Relaxed structures: F-43m InP(111)A on P63/mmc InSe(0001)

4 cells of InP(111)A on 4 of InSe(0001), with [1-10] along [11-20]; the film is strained by −3.3% and −3.3% in the plane and +2.2% along its normal. The learned potential PET-MAD placed the film on the substrate, for up to three pairs of terminations. DFT then relaxed up to 6 Å on each side of the interface, with the rest of the substrate held and the rest of the film rigid, and the same atoms of each slab alone.

The interface (52 In, 28 P and 24 Se atoms), relaxed in r2SCAN+rVV10:
104
Lattice="8.0513 0 0 -4.0256 6.9726 0 0 0 61.44" pbc="T T F"
Se 0.006 2.33 6.864
Se 4.032 2.33 6.864
Se -2.006 5.816 6.864
Se 2.019 5.816 6.864
In 2.019 1.17 8.134
In 6.044 1.17 8.134
In 0.006 4.656 8.134
In 4.032 4.656 8.134
In 2.013 1.162 10.932
In 6.038 1.162 10.932
In 0 4.648 10.932
In 4.026 4.648 10.932
Se 0 2.324 12.199
Se 4.026 2.324 12.199
Se -2.013 5.81 12.199
Se 2.013 5.81 12.199
Se 2.013 1.162 15.328
Se 6.038 1.162 15.328
Se 0 4.648 15.328
Se 4.026 4.648 15.328
In 0 2.324 16.596
In 4.026 2.324 16.596
In -2.013 5.81 16.596
In 2.013 5.81 16.596
In 0 2.324 19.387
In 4.026 2.324 19.387
In -2.013 5.81 19.387
In 2.013 5.81 19.387
Se 2.013 1.162 20.654
Se 6.038 1.162 20.654
Se 0 4.648 20.654
Se 4.026 4.648 20.654
Se 0 2.324 23.784
Se 4.026 2.324 23.784
Se -2.013 5.81 23.784
Se 2.013 5.81 23.784
In 2.011 1.158 25.049
In 6.037 1.163 25.031
In -0.005 4.651 25.05
In 4.028 4.651 25.049
In 2.01 1.091 27.839
In 6.039 1.16 27.81
In -0.062 4.683 27.841
In 4.084 4.683 27.839
Se 0.004 2.324 29.061
Se 4.022 2.325 29.054
Se 2.013 5.804 29.061
Se -2.015 5.81 29.213
In -0.177 2.215 32.142
In 4.143 2.251 32.14
In 2.014 6.009 32.142
P -2.04 3.846 32.337
P -3.669 6.761 32.328
P -0.33 6.808 32.337
P 1.979 3.5 32.437
In 6.022 3.504 34.9
In -4.007 6.956 34.893
In -0.028 6.97 34.9
In 1.991 3.493 35.011
P 6.038 1.157 35.845
P 2.004 1.154 35.892
P -0.032 4.661 35.892
P 4.023 4.651 35.892
In 1.99 1.17 38.416
In 6.015 1.17 38.416
In -0.023 4.656 38.416
In 4.002 4.656 38.416
P -0.023 2.331 39.349
P 4.003 2.331 39.349
P -2.036 5.818 39.349
P 1.99 5.818 39.349
In -0.023 2.332 41.889
In 4.002 2.332 41.889
In -2.036 5.818 41.889
In 1.99 5.818 41.889
P 4.003 0.007 42.822
P 8.028 0.007 42.822
P 1.99 3.494 42.822
P 6.016 3.494 42.822
In 4.002 0.007 45.361
In 8.028 0.007 45.361
In 1.99 3.494 45.361
In 6.015 3.494 45.361
P 1.99 1.169 46.294
P 6.016 1.169 46.294
P -0.023 4.656 46.294
P 4.003 4.656 46.294
In 1.99 1.17 48.834
In 6.015 1.17 48.834
In -0.023 4.656 48.834
In 4.002 4.656 48.834
P -0.024 2.334 49.706
P 4.004 2.332 49.707
P -2.035 5.815 49.704
P 1.99 5.818 49.9
In -0.159 2.417 52.224
In 4.13 2.414 52.227
In -2.044 5.667 52.225
In 1.982 5.825 52.595
P 0.067 0.07 53.215
P 3.897 0.066 53.222
P 1.987 3.392 53.223
P 6.013 3.497 53.44
In 1.979 1.175 54.584

The strained slab of F-43m InP(111)A alone (28 In and 28 P atoms), relaxed in r2SCAN+rVV10:
56
Lattice="8.0513 0 0 -4.0256 6.9726 0 0 0 35.84" pbc="T T F"
In -0.177 2.21 6.745
In 4.165 2.241 6.748
In 2.017 6.01 6.744
P -3.67 6.761 6.848
P 1.99 3.492 6.948
P -2.032 3.847 6.858
P -0.325 6.804 6.856
In -2.022 3.501 9.434
In -4.008 6.955 9.427
In -0.024 6.964 9.432
In 1.999 3.488 9.536
P 2.008 1.149 10.421
P 6.038 1.155 10.383
P 4.029 4.649 10.421
P -0.023 4.656 10.421
In 1.995 1.161 12.949
In 6.021 1.161 12.949
In -0.018 4.648 12.949
In 4.008 4.648 12.949
P -0.017 2.323 13.882
P 4.008 2.323 13.882
P -2.03 5.81 13.882
P 1.996 5.81 13.882
In -0.018 2.324 16.421
In 4.008 2.324 16.421
In -2.031 5.81 16.421
In 1.995 5.81 16.421
P 1.996 3.485 17.354
P 6.021 3.485 17.354
P -0.017 6.972 17.354
P 4.008 6.972 17.354
In 4.008 -0.001 19.894
In 8.033 -0.001 19.894
In 1.995 3.486 19.894
In 6.021 3.486 19.894
P 1.996 1.161 20.827
P 6.021 1.161 20.827
P -0.017 4.647 20.827
P 4.008 4.647 20.827
In 1.995 1.161 23.367
In 6.021 1.161 23.367
In -0.018 4.648 23.367
In 4.008 4.648 23.367
P -0.018 2.326 24.238
P 4.009 2.324 24.239
P -2.03 5.807 24.237
P 1.996 5.81 24.433
In -0.154 2.409 26.756
In 4.135 2.406 26.76
In -2.039 5.659 26.757
In 1.987 5.817 27.127
P 0.072 0.061 27.747
P 3.903 0.058 27.755
P 1.992 3.384 27.756
P 6.018 3.489 27.973
In 1.984 1.167 29.117

The interface (52 In, 28 P and 24 Se atoms), relaxed in r2SCAN+rVV10:
104
Lattice="8.0513 0 0 -4.0256 6.9726 0 0 0 60.48" pbc="T T F"
Se 0.006 2.33 6.741
Se 4.032 2.33 6.741
Se -2.006 5.816 6.741
Se 2.019 5.816 6.741
In 2.019 1.17 8.01
In 6.044 1.17 8.01
In 0.006 4.656 8.01
In 4.032 4.656 8.01
In 2.013 1.162 10.808
In 6.038 1.162 10.808
In 0 4.648 10.808
In 4.026 4.648 10.808
Se 0 2.324 12.075
Se 4.026 2.324 12.075
Se -2.013 5.81 12.075
Se 2.013 5.81 12.075
Se 2.013 1.162 15.204
Se 6.038 1.162 15.204
Se 0 4.648 15.204
Se 4.026 4.648 15.204
In 0 2.324 16.472
In 4.026 2.324 16.472
In -2.013 5.81 16.472
In 2.013 5.81 16.472
In 0 2.324 19.263
In 4.026 2.324 19.263
In -2.013 5.81 19.263
In 2.013 5.81 19.263
Se 2.013 1.162 20.531
Se 6.038 1.162 20.531
Se 0 4.648 20.531
Se 4.026 4.648 20.531
Se 0 2.324 23.66
Se 4.026 2.324 23.66
Se -2.013 5.81 23.66
Se 2.013 5.81 23.66
In 2.035 1.178 24.917
In 0.018 4.662 24.883
In 5.991 1.175 24.951
In 4.054 4.603 24.959
In 6.184 0.498 27.644
In 2.185 1.408 27.747
In -0.284 4.408 27.679
In 3.767 5.147 27.664
Se -0.135 2.064 28.884
Se -2.038 5.975 28.902
Se 4.175 2.849 28.952
Se 1.42 4.804 29.729
P 4.995 0.059 29.91
In 4.407 3.561 31.602
In -1.168 6.915 31.688
In 6.631 0.231 31.864
In 0.581 3.641 31.995
P -3.395 5.912 32.523
P 2.552 2.269 32.682
P 6.498 2.574 32.694
P 0.723 5.909 33.011
In 4.57 5.879 35.173
In 2.556 2.385 35.253
In 6.573 2.404 35.257
In 0.528 5.879 35.441
P 0.537 1.233 36.213
P 4.562 1.233 36.213
P -1.476 4.72 36.213
P 2.549 4.72 36.213
In 0.536 1.233 38.753
In 4.562 1.233 38.753
In -1.477 4.719 38.753
In 2.549 4.719 38.753
P 2.55 0.071 39.686
P 6.575 0.071 39.686
P 0.537 3.558 39.686
P 4.562 3.558 39.686
In 2.549 0.071 42.225
In 6.575 0.071 42.225
In 0.536 3.557 42.225
In 4.562 3.557 42.225
P 2.55 2.395 43.159
P 6.575 2.395 43.159
P 0.537 5.882 43.159
P 4.562 5.882 43.159
In 2.549 2.395 45.698
In 6.575 2.395 45.698
In 0.536 5.881 45.698
In 4.562 5.881 45.698
P 0.537 1.233 46.631
P 4.562 1.233 46.631
P -1.476 4.72 46.631
P 2.549 4.72 46.631
In 0.525 1.23 49.175
In 4.55 1.238 49.176
In -1.499 4.709 49.175
In 2.549 4.71 49.176
P 2.555 0.055 50.118
P 6.548 0.057 50.118
P 0.525 3.576 50.118
P 4.551 3.551 50.083
In 2.213 0.239 52.636
In 6.891 0.251 52.634
In 0.522 3.174 52.633
In 4.545 3.546 52.628
P 2.594 2.415 53.79
P 6.501 2.419 53.79
P 4.545 5.802 53.795

The strained slab of F-43m InP(111)A alone (28 In and 28 P atoms), relaxed in r2SCAN+rVV10:
56
Lattice="8.0513 0 0 -4.0256 6.9726 0 0 0 38.4" pbc="T T F"
P 4.58 1.184 7.237
In 2.766 0.122 8.87
In 6.392 0.137 8.873
In 4.592 3.285 8.869
P 4.575 5.834 9.526
In 0.588 3.488 9.855
P 2.66 2.291 10.197
P 6.545 2.318 10.176
P 0.555 5.886 10.177
In 4.587 5.825 12.379
In 2.572 2.339 12.694
In 6.6 2.34 12.681
In 0.56 5.824 12.682
P 0.559 1.177 13.548
P 4.585 1.177 13.548
P -1.453 4.663 13.548
P 2.572 4.663 13.548
In 0.559 1.177 16.088
In 4.585 1.177 16.088
In -1.454 4.663 16.088
In 2.572 4.663 16.088
P 2.572 0.015 17.021
P 6.598 0.015 17.021
P 0.559 3.501 17.021
P 4.585 3.501 17.021
In 2.572 0.015 19.561
In 6.597 0.015 19.561
In 0.559 3.501 19.561
In 4.585 3.501 19.561
P 2.572 2.339 20.494
P 6.598 2.339 20.494
P 0.559 5.825 20.494
P 4.585 5.825 20.494
In 2.572 2.339 23.033
In 6.597 2.339 23.033
In 0.559 5.825 23.033
In 4.585 5.825 23.033
P 0.559 1.177 23.966
P 4.585 1.177 23.966
P -1.453 4.663 23.966
P 2.572 4.663 23.966
In 0.548 1.174 26.51
In 4.573 1.182 26.511
In -1.477 4.653 26.51
In 2.571 4.653 26.511
P 4.574 3.495 27.418
P 6.571 0.001 27.454
P 0.547 3.52 27.453
P -1.448 6.972 27.453
In 2.235 0.183 29.971
In 6.914 0.194 29.969
In 0.544 3.118 29.968
In 4.568 3.49 29.963
P 2.617 2.358 31.125
P 6.524 2.363 31.125
P 4.568 5.745 31.13
